Relaxed structures: Fm-3m SrCl2(111) on Pnma LaBO3(100)

2 cells of SrCl2(111) on 1 of LaBO3(100), with [10-1] along [010]; the film is strained by +3.8% and −3.4% in the plane and +0.2% along its normal. The learned potential PET-MAD placed the film on the substrate, for up to three pairs of terminations. DFT then relaxed up to 6 Å on each side of the interface, with the rest of the substrate held and the rest of the film rigid, and the same atoms of each slab alone.

The interface (14 B, 20 Cl, 14 La, 42 O and 10 Sr atoms), relaxed in r2SCAN+rVV10:
100
Lattice="5.1083 0 0 0 8.2355 0 0 0 53.76" pbc="T T F"
O 1.281 0.693 7.441
B 1.278 2.047 7.413
O 0.103 2.777 7.53
O 2.453 2.778 7.539
La 3.827 0.894 8.246
La 1.278 4.703 8.405
O 2.645 6.813 9.14
O 5.024 6.809 9.143
O 3.832 4.757 9.211
B 3.833 6.138 9.205
B 1.276 2.144 10.241
O 0.087 1.466 10.269
O 2.465 1.466 10.274
O 1.278 3.523 10.371
La 1.278 7.559 11.08
La 3.831 3.436 11.25
O 2.646 5.583 12.114
O 5.015 5.58 12.114
B 3.831 6.281 12.136
O 3.833 7.643 12.05
B 1.277 1.966 13.121
O 0.091 2.663 13.144
O 2.463 2.663 13.144
O 1.277 0.598 13.206
La 1.277 4.814 14.045
La 3.831 0.696 14.124
O 3.831 4.716 14.963
B 3.831 6.084 15.049
O 2.645 6.781 15.025
O 5.018 6.781 15.025
O 0.091 1.454 16.047
O 2.463 1.454 16.047
B 1.277 2.151 16.024
O 1.277 3.519 16.109
La 1.277 7.539 16.948
La 3.831 3.421 17.027
O 2.645 5.572 17.928
O 5.018 5.572 17.928
O 3.831 7.637 17.866
B 3.831 6.269 17.952
B 1.277 1.966 18.927
O 1.277 0.598 19.012
O 0.091 2.663 18.95
O 2.463 2.663 18.95
La 3.831 0.696 19.93
La 1.277 4.814 19.851
O 3.831 4.716 20.77
O 2.645 6.781 20.831
O 5.018 6.781 20.831
B 3.831 6.084 20.855
O 0.09 1.47 21.874
O 2.462 1.47 21.873
B 1.276 2.167 21.853
O 1.277 3.532 21.936
La 1.276 7.546 22.727
La 3.83 3.454 22.883
O 3.829 7.622 23.549
B 3.83 6.26 23.738
O 2.64 5.584 23.756
O 5.02 5.585 23.757
O 1.275 0.66 24.788
B 1.275 2.042 24.787
O 0.086 2.717 24.839
O 2.464 2.718 24.838
La 3.828 0.642 25.535
La 1.275 4.978 25.783
O 2.644 6.919 26.599
O 5.011 6.92 26.605
O 3.828 4.838 26.749
B 3.827 6.202 26.727
Cl 3.812 1.215 28.234
Cl 1.272 4.798 28.646
Sr 1.268 7.677 28.846
Sr 3.827 3.793 29.343
Cl 3.822 6.61 30.058
Cl 1.259 2.07 30.25
Cl 3.816 3.518 32.207
Cl 1.266 7.515 32.163
Sr 1.264 2.111 33.191
Sr 3.818 6.229 33.191
Cl 3.817 0.772 34.208
Cl 1.263 4.89 34.208
Cl 1.265 2.079 36.203
Cl 3.819 6.196 36.203
Sr 3.818 0.739 37.221
Sr 1.264 4.856 37.221
Cl 3.817 3.517 38.237
Cl 1.263 7.635 38.237
Cl 3.819 0.706 40.233
Cl 1.265 4.824 40.233
Sr 3.818 3.484 41.25
Sr 1.264 7.602 41.25
Cl 1.26 2.13 42.257
Cl 3.814 6.248 42.257
Cl 3.822 3.351 44.245
Cl 1.268 7.468 44.245
Sr 1.264 2.009 45.247
Sr 3.819 6.127 45.247
Cl 3.823 0.624 46.358
Cl 1.269 4.742 46.358

The strained slab of Fm-3m SrCl2(111) alone (20 Cl and 10 Sr atoms), relaxed in r2SCAN+rVV10:
30
Lattice="5.1083 0 0 0 8.2355 0 0 0 32" pbc="T T F"
Cl 3.811 0.849 6.865
Cl 1.261 4.966 6.868
Sr 3.808 3.585 7.973
Sr 1.259 7.702 7.976
Cl 1.255 2.244 8.974
Cl 3.812 6.367 8.977
Cl 3.812 3.474 10.958
Cl 1.26 7.594 10.962
Sr 1.26 2.117 11.968
Sr 3.814 6.235 11.968
Cl 3.813 0.778 12.985
Cl 1.259 4.896 12.985
Cl 1.26 2.085 14.981
Cl 3.815 6.202 14.981
Sr 3.814 0.745 15.998
Sr 1.26 4.862 15.998
Cl 3.813 3.523 17.015
Cl 1.259 7.641 17.015
Cl 3.815 0.712 19.01
Cl 1.26 4.83 19.01
Sr 3.814 3.49 20.027
Sr 1.26 7.608 20.027
Cl 1.256 2.136 21.034
Cl 3.81 6.254 21.034
Cl 3.818 3.357 23.022
Cl 1.264 7.474 23.022
Sr 1.26 2.015 24.024
Sr 3.814 6.133 24.024
Cl 3.819 0.63 25.135
Cl 1.265 4.748 25.135
